Relaxed structures: Pnma BaI2(101) on F-43m InP(110)

2 cells of BaI2(101) on 6 of InP(110), with [010] along [1-1-1]; the film is strained by +3.6% and −3.5% in the plane and +0.2% along its normal. The learned potential PET-MAD placed the film on the substrate, for up to three pairs of terminations. DFT then relaxed up to 6 Å on each side of the interface, with the rest of the substrate held and the rest of the film rigid, and the same atoms of each slab alone.

The interface (24 Ba, 48 I, 66 In and 66 P atoms), relaxed in r2SCAN+rVV10:
204
Lattice="8.3241 5.886 0 -8.3241 11.772 0 0 0 56" pbc="T T F"
P -2.083 4.235 6.583
P 2.079 4.235 6.583
P -6.245 10.121 6.583
P -2.083 10.121 6.583
P 2.079 10.121 6.583
P -2.083 16.007 6.583
In -0.003 5.468 7.244
In 4.159 5.468 7.244
In -4.165 11.354 7.244
In -0.003 11.354 7.244
In 4.16 11.354 7.244
In -0.003 17.24 7.244
In 2.084 2.93 8.803
In -2.079 8.816 8.803
In 2.084 8.816 8.803
In 6.246 8.816 8.803
In -2.079 14.702 8.803
In 2.084 14.702 8.803
P 0.002 1.466 8.903
P -4.16 7.352 8.903
P 0.002 7.352 8.903
P 4.164 7.352 8.903
P -4.16 13.238 8.903
P 0.002 13.238 8.903
P -2.08 4.383 10.937
P 2.082 4.383 10.937
P -6.242 10.269 10.937
P -2.08 10.269 10.937
P 2.082 10.269 10.937
P -2.08 16.155 10.937
In 0.002 5.865 10.997
In 4.164 5.865 10.997
In -4.16 11.752 10.997
In 0.002 11.752 10.997
In 4.164 11.752 10.997
In 0.002 17.638 10.997
P 0 1.472 13.043
In -2.081 2.943 13.043
In 2.081 2.943 13.043
P -4.162 7.358 13.043
P 0 7.358 13.043
P 4.162 7.358 13.043
In -6.243 8.829 13.043
In -2.081 8.829 13.043
In 2.081 8.829 13.043
P -4.162 13.244 13.043
P 0 13.244 13.043
In -2.081 14.715 13.043
In 0 0 15.124
P -2.081 4.415 15.124
P 2.081 4.415 15.124
P 6.243 4.414 15.124
In -4.162 5.886 15.124
In 0 5.886 15.124
In 4.162 5.886 15.124
P -6.243 10.301 15.124
P -2.081 10.301 15.124
P 2.081 10.301 15.124
In -4.162 11.772 15.124
In 0 11.772 15.124
P 0 1.472 17.205
In -2.081 2.943 17.205
In 2.081 2.943 17.205
P -4.162 7.358 17.205
P 0 7.358 17.205
P 4.162 7.358 17.205
In -6.243 8.829 17.205
In -2.081 8.829 17.205
In 2.081 8.829 17.205
P -4.162 13.244 17.205
P 0 13.244 17.205
In -2.081 14.715 17.205
In 0 0 19.286
P -2.081 4.415 19.286
P 2.081 4.415 19.286
P 6.243 4.414 19.286
In -4.162 5.886 19.286
In 0 5.886 19.286
In 4.162 5.886 19.286
P -6.243 10.301 19.286
P -2.081 10.301 19.286
P 2.081 10.301 19.286
In -4.162 11.772 19.286
In 0 11.772 19.286
P 0 1.472 21.367
In -2.081 2.943 21.367
In 2.081 2.943 21.367
P -4.162 7.358 21.367
P 0 7.358 21.367
P 4.162 7.358 21.367
In -6.243 8.829 21.367
In -2.081 8.829 21.367
In 2.081 8.829 21.367
P -4.162 13.244 21.367
P 0 13.244 21.367
In -2.081 14.715 21.367
In 0.017 5.84 23.404
In 4.142 5.892 23.435
In 8.303 5.895 23.446
P -6.241 10.318 23.433
In -0.011 11.732 23.388
In 4.174 11.742 23.417
In -4.149 11.779 23.445
P -2.075 4.371 23.505
P 2.094 4.367 23.479
P 6.224 4.418 23.455
P -2.092 10.265 23.464
P 2.08 10.282 23.472
P -0.046 13.321 25.374
P -4.169 7.347 25.527
P 0.03 7.339 25.471
P 4.123 7.375 25.518
In 2.068 14.717 25.501
P 0.011 1.492 25.553
In 2.121 2.949 25.639
In -2.046 8.781 25.555
In 2.055 8.865 25.622
P -4.133 13.239 25.55
In -2.114 14.802 25.615
In 6.222 8.802 25.656
In 0.087 5.549 27.234
In 4.144 11.339 27.195
In -0.019 11.623 27.175
In 4.127 5.617 27.344
In -4.13 11.46 27.342
In -0.093 17.307 27.265
P -2.019 10.122 27.701
P -6.268 10.167 27.658
P 2.102 4.189 27.835
P -2.048 4.314 27.844
P 1.982 10.217 27.829
P -2.139 16.031 27.84
I 4.359 7.584 29.633
I -0.376 13.443 29.672
I 0.198 6.833 29.905
Ba -5.497 8.445 30.196
I -4.053 11.59 30.491
Ba -0.522 10.182 30.599
I 0.016 0.786 31.195
I 4.46 3.572 31.386
Ba -2.087 4.016 31.359
I 2.699 11.021 31.602
I -2.656 7.895 31.907
Ba 2.616 6.242 32.114
Ba -5.491 12.956 33.341
Ba -1.226 15.95 33.43
I -6.096 9.176 33.521
I -1.444 11.904 33.604
I 0.587 4.147 33.921
I 5.079 7.348 34.103
I 0.89 8.399 34.29
I -3.204 5.414 34.652
Ba -2.459 8.782 35.202
Ba 1.703 11.725 35.202
I 0.245 0.536 35.561
I 4.407 3.479 35.561
I -4.322 11.422 36.548
I -0.16 14.365 36.548
Ba -1.623 3.175 36.908
Ba 2.539 6.118 36.908
I -0.857 6.516 37.523
I 3.305 9.459 37.523
I -4.817 7.707 38.135
I -0.655 10.65 38.135
I 1.599 3.041 38.513
I 5.761 5.984 38.513
Ba -7.008 10.802 38.615
Ba -2.845 13.745 38.615
Ba -1.994 8.12 40.35
Ba 2.168 11.063 40.35
I -2.275 4.103 40.454
I 1.887 7.046 40.454
I -4.182 11.217 40.834
I -0.02 14.16 40.834
I 0.183 0.628 41.443
I 4.345 3.571 41.443
Ba 0.945 3.969 42.059
Ba 5.107 6.912 42.059
I -4.676 7.495 42.418
I -0.514 10.438 42.418
I -0.919 6.609 43.404
I 3.243 9.552 43.404
Ba -6.544 10.134 43.765
Ba -2.382 13.077 43.765
I -5.723 13.397 44.53
I -1.561 16.34 44.53
I -1.387 2.858 44.834
I 2.775 5.801 44.834
I -3.169 9.786 45.265
I 0.993 12.729 45.265
Ba -3.523 5.871 45.578
Ba 0.639 8.814 45.578
Ba 1.234 3.56 47.246
Ba 5.396 6.503 47.246
I -7.05 10.856 47.505
I -2.887 13.799 47.505
I -0.761 6.382 47.562
I 3.401 9.325 47.562
Ba -3.766 10.623 48.395
Ba 0.396 13.566 48.395
I -4.612 7.408 48.941
I -0.45 10.351 48.941
I -0.881 2.142 49.412
I 3.28 5.086 49.412

The strained slab of Pnma BaI2(101) alone (24 Ba and 48 I atoms), relaxed in r2SCAN+rVV10:
72
Lattice="8.3241 5.886 0 -8.3241 11.772 0 0 0 33.6" pbc="T T F"
I 0.032 5.257 6.895
I 4.199 8.183 6.896
I -4.378 11.518 7.365
I -0.239 14.446 7.357
Ba -5.23 8.281 7.804
Ba -1.046 11.196 7.813
I 0.057 0.805 8.718
I 4.224 3.742 8.717
I -2.016 8.127 8.933
I 2.179 11.078 8.925
Ba -1.928 3.606 9.075
Ba 2.246 6.534 9.078
Ba -5.463 13.022 10.701
Ba -1.296 15.964 10.7
I -5.844 9.151 10.967
I -1.671 12.088 10.967
I 0.706 4.297 11.441
I 4.87 7.242 11.439
I -3.271 5.514 11.78
I 0.89 8.46 11.769
Ba -2.471 8.801 12.519
Ba 1.691 11.744 12.519
I 0.232 0.556 12.879
I 4.394 3.499 12.879
I -4.335 11.441 13.865
I -0.173 14.384 13.865
Ba -1.636 3.194 14.225
Ba 2.526 6.137 14.225
I -0.87 6.535 14.84
I 3.292 9.478 14.84
I -4.83 7.726 15.452
I -0.668 10.669 15.452
I 1.587 3.06 15.83
I 5.749 6.003 15.83
Ba -7.02 10.821 15.932
Ba -2.858 13.764 15.932
Ba -2.007 8.139 17.668
Ba 2.155 11.082 17.668
I -2.287 4.123 17.771
I 1.875 7.066 17.771
I -4.195 11.236 18.151
I -0.033 14.179 18.151
I 0.171 0.648 18.76
I 4.333 3.591 18.76
Ba 0.932 3.988 19.376
Ba 5.094 6.931 19.376
I -4.689 7.515 19.735
I -0.527 10.458 19.735
I -0.932 6.628 20.722
I 3.23 9.571 20.722
Ba -6.556 10.153 21.082
Ba -2.394 13.096 21.082
I -5.736 13.416 21.847
I -1.573 16.359 21.847
I -1.4 2.877 22.152
I 2.762 5.82 22.152
I -3.181 9.805 22.582
I 0.981 12.748 22.582
Ba -3.535 5.891 22.895
Ba 0.627 8.834 22.895
Ba 1.221 3.579 24.563
Ba 5.383 6.522 24.563
I -7.062 10.876 24.822
I -2.9 13.819 24.822
I -0.774 6.401 24.879
I 3.388 9.344 24.879
Ba -3.779 10.642 25.712
Ba 0.383 13.585 25.712
I -4.624 7.428 26.258
I -0.462 10.371 26.258
I -0.894 2.162 26.729
I 3.268 5.105 26.729

The interface (24 Ba, 48 I, 66 In and 66 P atoms), relaxed in r2SCAN+rVV10:
204
Lattice="8.3241 5.886 0 -8.3241 11.772 0 0 0 57.6" pbc="T T F"
P -2.083 4.235 6.976
P 2.079 4.235 6.976
P -6.245 10.121 6.976
P -2.083 10.121 6.976
P 2.079 10.121 6.976
P -2.083 16.007 6.976
In -0.003 5.468 7.636
In 4.159 5.468 7.636
In -4.165 11.354 7.636
In -0.003 11.354 7.636
In 4.16 11.354 7.636
In -0.003 17.24 7.636
In 2.084 2.93 9.196
In -2.079 8.816 9.196
In 2.084 8.816 9.196
In 6.246 8.816 9.196
In -2.079 14.702 9.196
In 2.084 14.702 9.196
P 0.002 1.466 9.296
P -4.16 7.352 9.296
P 0.002 7.352 9.296
P 4.164 7.352 9.296
P -4.16 13.238 9.296
P 0.002 13.238 9.296
P -2.08 4.383 11.33
P 2.082 4.383 11.33
P -6.242 10.269 11.33
P -2.08 10.269 11.33
P 2.082 10.269 11.33
P -2.08 16.155 11.33
In 0.002 5.865 11.39
In 4.164 5.865 11.39
In -4.16 11.752 11.39
In 0.002 11.752 11.39
In 4.164 11.752 11.39
In 0.002 17.638 11.39
P 0 1.472 13.436
In -2.081 2.943 13.436
In 2.081 2.943 13.436
P -4.162 7.358 13.436
P 0 7.358 13.436
P 4.162 7.358 13.436
In -6.243 8.829 13.436
In -2.081 8.829 13.436
In 2.081 8.829 13.436
P -4.162 13.244 13.436
P 0 13.244 13.436
In -2.081 14.715 13.436
In 0 0 15.517
P -2.081 4.415 15.517
P 2.081 4.415 15.517
P 6.243 4.414 15.517
In -4.162 5.886 15.517
In 0 5.886 15.517
In 4.162 5.886 15.517
P -6.243 10.301 15.517
P -2.081 10.301 15.517
P 2.081 10.301 15.517
In -4.162 11.772 15.517
In 0 11.772 15.517
P 0 1.472 17.598
In -2.081 2.943 17.598
In 2.081 2.943 17.598
P -4.162 7.358 17.598
P 0 7.358 17.598
P 4.162 7.358 17.598
In -6.243 8.829 17.598
In -2.081 8.829 17.598
In 2.081 8.829 17.598
P -4.162 13.244 17.598
P 0 13.244 17.598
In -2.081 14.715 17.598
In 0 0 19.679
P -2.081 4.415 19.679
P 2.081 4.415 19.679
P 6.243 4.414 19.679
In -4.162 5.886 19.679
In 0 5.886 19.679
In 4.162 5.886 19.679
P -6.243 10.301 19.679
P -2.081 10.301 19.679
P 2.081 10.301 19.679
In -4.162 11.772 19.679
In 0 11.772 19.679
P 0 1.472 21.76
In -2.081 2.943 21.76
In 2.081 2.943 21.76
P -4.162 7.358 21.76
P 0 7.358 21.76
P 4.162 7.358 21.76
In -6.243 8.829 21.76
In -2.081 8.829 21.76
In 2.081 8.829 21.76
P -4.162 13.244 21.76
P 0 13.244 21.76
In -2.081 14.715 21.76
In -4.131 5.863 23.814
In 0.008 5.897 23.826
In 4.142 5.852 23.775
In -4.184 11.74 23.812
In 0.001 11.747 23.813
P -2.091 16.169 23.842
In -0.005 17.65 23.845
P -2.048 4.384 23.88
P 2.061 4.381 23.875
P -6.258 10.265 23.853
P -2.091 10.283 23.859
P 2.095 10.293 23.881
P 4.153 7.436 25.769
P -4.101 7.355 25.902
P 0.009 7.457 25.861
P -4.23 13.195 25.905
P 0.01 13.24 25.889
In -2.136 14.614 25.877
P -0.013 1.399 26.02
In -2.044 2.947 26.026
In 2.042 2.917 25.994
In -6.205 8.809 25.971
In -2.079 8.929 26.053
In 2.09 8.907 26.064
In 4.132 5.649 27.494
In 4.217 11.417 27.627
In 0.021 5.741 27.674
In -0.047 11.477 27.688
In 0.031 17.091 27.67
In -4.211 11.482 27.778
P -2.181 15.963 28.004
P 2.072 4.317 28.126
P -1.98 4.296 28.22
P -6.198 9.979 28.21
P -2.111 10.192 28.275
P 2.092 10.258 28.313
I 4.186 7.459 29.735
I -0.225 7.603 30.031
Ba 0.428 2.786 30.475
I -4.556 13.064 30.459
Ba 4.975 4.405 30.908
I -0.059 17.13 31.084
I -0.04 12.473 31.7
I -4.183 9.38 31.93
Ba 2.145 9.364 31.916
I 5.918 9.236 32.335
I 1.919 5.214 32.358
Ba -2.144 6.727 32.666
Ba -2.848 12.029 33.868
Ba 1.275 15.055 33.879
I 1.597 1.454 34.102
I -2.468 15.876 34.188
I -0.51 9.125 34.479
I 3.322 11.885 34.487
I 3.331 7.815 34.988
I -0.824 4.988 35.302
Ba 2.532 4.533 35.741
Ba 6.694 7.476 35.741
I -4.341 9.83 36.1
I -0.179 12.773 36.1
I -3.925 13.668 37.087
I 0.238 16.611 37.087
Ba -2.476 7.19 37.447
Ba 1.686 10.133 37.447
I 0.929 6.799 38.062
I 5.091 9.742 38.062
I 0.732 2.668 38.674
I 4.894 5.611 38.674
I -1.528 10.273 39.051
I 2.634 13.216 39.051
Ba -5.404 11.343 39.154
Ba -1.242 14.286 39.154
Ba 2.062 5.192 40.889
Ba 6.224 8.135 40.889
I -1.818 6.266 40.993
I 2.344 9.209 40.993
I -4.071 13.868 41.373
I 0.091 16.811 41.373
I -4.275 9.742 41.982
I -0.113 12.685 41.982
Ba -0.871 9.346 42.597
Ba 3.291 12.289 42.597
I 0.58 2.871 42.957
I 4.742 5.814 42.957
I 0.996 6.709 43.943
I 5.158 9.652 43.943
Ba -5.879 12.003 44.304
Ba -1.717 14.946 44.304
I -2.486 11.627 44.835
I 1.676 14.57 44.835
I -2.725 7.547 45.574
I 1.437 10.49 45.574
I 3.352 3.377 45.948
I 7.513 6.32 45.948
Ba -0.503 4.403 46.204
Ba 3.659 7.346 46.204
I -5.123 10.956 47.637
I -0.961 13.899 47.637
Ba -1.382 10.051 47.67
Ba 2.78 12.995 47.67
I 0.7 7.116 48.139
I 4.862 10.059 48.139
Ba -4.133 13.958 49.112
Ba 0.029 16.901 49.112
I 0.764 2.62 49.309
I 4.926 5.563 49.309
I -2.317 11.428 50.621
I 1.845 14.371 50.621

The strained slab of Pnma BaI2(101) alone (24 Ba and 48 I atoms), relaxed in r2SCAN+rVV10:
72
Lattice="8.3241 5.886 0 -8.3241 11.772 0 0 0 34.56" pbc="T T F"
I -0.982 5.116 6.689
I 3.179 8.059 6.689
I -4.096 13.918 8.016
I 0.066 16.861 8.016
Ba 0.805 2.573 8.16
Ba 4.967 5.516 8.16
I -4.021 9.385 9.174
I 0.141 12.328 9.174
Ba -1.959 6.465 9.623
Ba 2.203 9.408 9.623
I 1.808 5.571 9.66
I 5.97 8.514 9.66
Ba -2.83 12.114 11.095
Ba 1.332 15.057 11.095
I 1.646 1.384 11.359
I 5.808 4.327 11.359
I -0.601 8.962 11.738
I 3.561 11.905 11.738
I -0.84 4.896 12.461
I 3.322 7.839 12.461
Ba 2.548 4.517 12.999
Ba 6.71 7.46 12.999
I -4.324 9.815 13.358
I -0.163 12.758 13.358
I -3.908 13.652 14.345
I 0.254 16.595 14.345
Ba -2.46 7.174 14.705
Ba 1.703 10.117 14.705
I 0.946 6.783 15.32
I 5.108 9.726 15.32
I 0.748 2.652 15.932
I 4.91 5.595 15.932
I -1.512 10.257 16.31
I 2.651 13.2 16.31
Ba -5.388 11.328 16.412
Ba -1.226 14.271 16.412
Ba 2.078 5.176 18.147
Ba 6.241 8.119 18.147
I -1.802 6.25 18.251
I 2.361 9.193 18.251
I -4.054 13.853 18.631
I 0.108 16.796 18.631
I -4.258 9.726 19.24
I -0.096 12.669 19.24
Ba -0.855 9.33 19.855
Ba 3.307 12.274 19.855
I 0.596 2.856 20.215
I 4.758 5.799 20.215
I 1.013 6.693 21.201
I 5.175 9.636 21.201
Ba -5.863 11.987 21.562
Ba -1.701 14.93 21.562
I -2.47 11.611 22.093
I 1.692 14.554 22.093
I -2.709 7.531 22.832
I 1.453 10.474 22.832
I 3.368 3.362 23.206
I 7.53 6.305 23.206
Ba -0.486 4.388 23.462
Ba 3.676 7.331 23.462
Ba -1.365 10.036 24.928
I -5.106 10.941 24.895
Ba 2.797 12.979 24.928
I -0.944 13.884 24.895
I 0.717 7.101 25.398
I 4.879 10.043 25.398
Ba -4.116 13.943 26.37
Ba 0.046 16.886 26.37
I 0.781 2.604 26.567
I 4.943 5.547 26.567
I -2.3 11.412 27.879
I 1.862 14.355 27.879

The interface (24 Ba, 48 I, 66 In and 66 P atoms), relaxed in r2SCAN+rVV10:
204
Lattice="8.3241 5.886 0 -8.3241 11.772 0 0 0 60.48" pbc="T T F"
P -2.083 4.235 7.509
P 2.079 4.235 7.509
P -6.245 10.121 7.509
P -2.083 10.121 7.509
P 2.079 10.121 7.509
P -2.083 16.007 7.509
In -0.003 5.468 8.17
In 4.159 5.468 8.17
In -4.165 11.354 8.17
In -0.003 11.354 8.17
In 4.16 11.354 8.17
In -0.003 17.24 8.17
In 2.084 2.93 9.729
In -2.079 8.816 9.729
In 2.084 8.816 9.729
In 6.246 8.816 9.729
In -2.079 14.702 9.729
In 2.084 14.702 9.729
P 0.002 1.466 9.829
P -4.16 7.352 9.829
P 0.002 7.352 9.829
P 4.164 7.352 9.829
P -4.16 13.238 9.829
P 0.002 13.238 9.829
P -2.08 4.383 11.863
P 2.082 4.383 11.863
In 0.002 5.865 11.923
In 4.164 5.865 11.923
P -6.242 10.269 11.863
P -2.08 10.269 11.863
P 2.082 10.269 11.863
In -4.16 11.752 11.923
In 0.002 11.752 11.923
In 4.164 11.752 11.923
P -2.08 16.155 11.863
In 0.002 17.638 11.923
P 0 1.472 13.969
In -2.081 2.943 13.969
In 2.081 2.943 13.969
P -4.162 7.358 13.969
P 0 7.358 13.969
P 4.162 7.358 13.969
In -6.243 8.829 13.969
In -2.081 8.829 13.969
In 2.081 8.829 13.969
P -4.162 13.244 13.969
P 0 13.244 13.969
In -2.081 14.715 13.969
In 0 0 16.05
P -2.081 4.415 16.05
P 2.081 4.415 16.05
P 6.243 4.414 16.05
In -4.162 5.886 16.05
In 0 5.886 16.05
In 4.162 5.886 16.05
P -6.243 10.301 16.05
P -2.081 10.301 16.05
P 2.081 10.301 16.05
In -4.162 11.772 16.05
In 0 11.772 16.05
P 0 1.472 18.131
In -2.081 2.943 18.131
In 2.081 2.943 18.131
P -4.162 7.358 18.131
P 0 7.358 18.131
P 4.162 7.358 18.131
In -6.243 8.829 18.131
In -2.081 8.829 18.131
In 2.081 8.829 18.131
P -4.162 13.244 18.131
P 0 13.244 18.131
In -2.081 14.715 18.131
In 0 0 20.212
P -2.081 4.415 20.212
P 2.081 4.415 20.212
P 6.243 4.414 20.212
In -4.162 5.886 20.212
In 0 5.886 20.212
In 4.162 5.886 20.212
P -6.243 10.301 20.212
P -2.081 10.301 20.212
P 2.081 10.301 20.212
In -4.162 11.772 20.212
In 0 11.772 20.212
P 0 1.472 22.294
In -2.081 2.943 22.294
In 2.081 2.943 22.294
P -4.162 7.358 22.294
P 0 7.358 22.294
P 4.162 7.358 22.294
In -6.243 8.829 22.294
In -2.081 8.829 22.294
In 2.081 8.829 22.294
P -4.162 13.244 22.294
P 0 13.244 22.294
In -2.081 14.715 22.294
In -0.005 5.862 24.346
In 4.168 5.852 24.335
In 4.168 11.746 24.342
In -0.023 11.75 24.321
P -2.077 4.368 24.421
P 2.077 4.383 24.41
P -6.239 10.27 24.423
P -2.101 10.272 24.408
P 2.068 10.294 24.362
In -4.171 11.773 24.376
P -2.073 16.158 24.407
In 0.007 17.644 24.362
P -4.179 7.342 26.443
P -0.025 7.364 26.429
P 4.15 7.381 26.388
P -0.019 13.252 26.358
P 0.042 1.451 26.482
In -2.114 8.823 26.541
In 2.066 8.836 26.467
P -4.162 13.256 26.458
In 2.098 2.974 26.584
In 6.265 8.791 26.565
In -2.091 14.743 26.576
In 2.066 14.707 26.569
In -0.023 5.496 28.114
In 4.109 5.561 28.11
In 4.172 11.306 28.06
In 0.034 11.446 28.119
In 0.004 17.236 28.184
In -4.165 11.599 28.371
P 2.082 10.082 28.677
P -2.083 10.151 28.708
P -2.084 4.214 28.787
P 2.059 4.29 28.8
P -6.193 10.113 28.801
P -2.144 16.094 28.775
I -0.323 13.475 30.176
I -4.343 13.243 30.77
I -2.376 7.254 31.823
Ba -1.922 11.027 31.83
Ba 2.454 13.958 31.805
I 1.777 10.275 32.276
I 4.269 6.661 32.606
I 0.173 3.78 32.679
Ba 5.095 9.993 33.447
Ba 0.9 7.103 33.609
I -4.956 10.753 33.823
I -0.647 13.822 33.92
I -1.084 9.785 34.985
I 3.213 12.722 35.002
Ba 1.605 1.674 35.275
Ba 5.772 4.589 35.285
I 6.557 7.877 35.823
I 2.432 4.938 35.862
I -1.488 6.071 36.475
I 2.613 9.021 36.497
I -3.504 13.296 36.85
I 0.658 16.239 36.85
Ba -3.787 9.285 36.953
Ba 0.376 12.228 36.953
Ba 1.227 6.603 38.688
Ba 5.389 9.546 38.688
I 0.946 2.586 38.791
I 5.108 5.529 38.791
I -0.961 9.7 39.172
I 3.201 12.643 39.172
I -4.92 10.883 39.781
I -0.758 13.826 39.781
Ba -4.158 14.224 40.396
Ba 0.004 17.167 40.396
I -1.455 5.978 40.756
I 2.707 8.921 40.756
I 2.302 5.092 41.742
I 6.464 8.035 41.742
Ba -3.323 8.617 42.102
Ba 0.839 11.56 42.102
I -2.557 11.958 42.717
I 1.605 14.901 42.717
I 1.807 1.377 43.329
I 5.969 4.32 43.329
I -0.1 8.483 43.707
I 4.062 11.426 43.707
Ba -0.383 4.472 43.81
Ba 3.779 7.415 43.81
Ba -3.694 13.562 45.545
Ba 0.468 16.505 45.545
I -3.974 9.545 45.648
I 0.188 12.488 45.648
I 2.442 4.887 46.029
I 6.604 7.83 46.029
I -1.545 6.111 46.61
I 2.617 9.054 46.61
Ba -0.763 9.419 47.141
Ba 3.399 12.362 47.141
I -6.393 12.966 47.573
I -2.231 15.909 47.573
I -2.539 11.926 48.764
I 1.623 14.869 48.764
Ba -0.003 3.932 48.866
Ba 4.159 6.875 48.866
I 0.72 7.321 49.698
I 4.882 10.264 49.698
I 3.156 3.885 50.521
I 7.318 6.828 50.521
Ba -5.61 11.848 50.831
Ba -1.448 14.791 50.831
I -3.103 12.725 52.901
I 1.06 15.668 52.901

The strained slab of Pnma BaI2(101) alone (24 Ba and 48 I atoms), relaxed in r2SCAN+rVV10:
72
Lattice="8.3241 5.886 0 -8.3241 11.772 0 0 0 38.4" pbc="T T F"
I -0.378 13.245 7.623
I -2.546 7.486 9.691
Ba 2.256 13.597 9.709
I 1.789 10.202 9.879
Ba -2.227 11.71 10
I -0.04 3.97 10.539
I 4.168 6.863 10.622
I -4.277 14.445 10.607
I -5.237 10.616 11.418
Ba 0.791 7.189 11.52
Ba 5.01 10.065 11.541
I -0.443 13.942 11.814
I -1.159 9.947 12.772
I 3.176 12.714 12.912
Ba 1.69 1.716 13.027
Ba 5.645 4.598 13.084
I 6.603 7.894 13.737
I 2.315 5.002 13.769
I -1.55 6.198 14.389
I 2.555 9.075 14.386
I -3.5 13.301 14.752
I 0.662 16.244 14.752
Ba -3.783 9.289 14.854
Ba 0.379 12.232 14.854
Ba 1.23 6.607 16.589
Ba 5.392 9.55 16.589
I 0.95 2.591 16.692
I 5.112 5.534 16.692
I -0.958 9.705 17.073
I 3.204 12.648 17.073
I -4.916 10.888 17.682
I -0.754 13.831 17.682
Ba -4.155 14.229 18.297
Ba 0.007 17.172 18.297
I -1.451 5.983 18.657
I 2.711 8.926 18.657
I 2.306 5.096 19.643
I 6.468 8.039 19.643
Ba -3.319 8.621 20.004
Ba 0.843 11.564 20.004
I -2.553 11.962 20.618
I 1.609 14.905 20.618
I 1.811 1.381 21.23
I 5.973 4.324 21.23
I -0.097 8.488 21.608
I 4.066 11.431 21.608
Ba -0.379 4.476 21.711
Ba 3.783 7.419 21.711
Ba -3.69 13.566 23.446
Ba 0.472 16.509 23.446
I -3.971 9.55 23.549
I 0.191 12.493 23.549
I 2.446 4.892 23.93
I 6.608 7.835 23.93
I -1.542 6.116 24.511
I 2.62 9.059 24.511
Ba -0.759 9.423 25.042
Ba 3.403 12.366 25.042
I -6.39 12.971 25.474
I -2.228 15.914 25.474
I -2.535 11.931 26.666
I 1.627 14.874 26.666
Ba 0.001 3.936 26.767
Ba 4.163 6.879 26.767
I 0.724 7.326 27.599
I 4.886 10.269 27.599
I 3.16 3.889 28.422
I 7.322 6.832 28.422
Ba -5.606 11.852 28.732
Ba -1.444 14.795 28.732
I -3.099 12.729 30.802
I 1.063 15.672 30.802
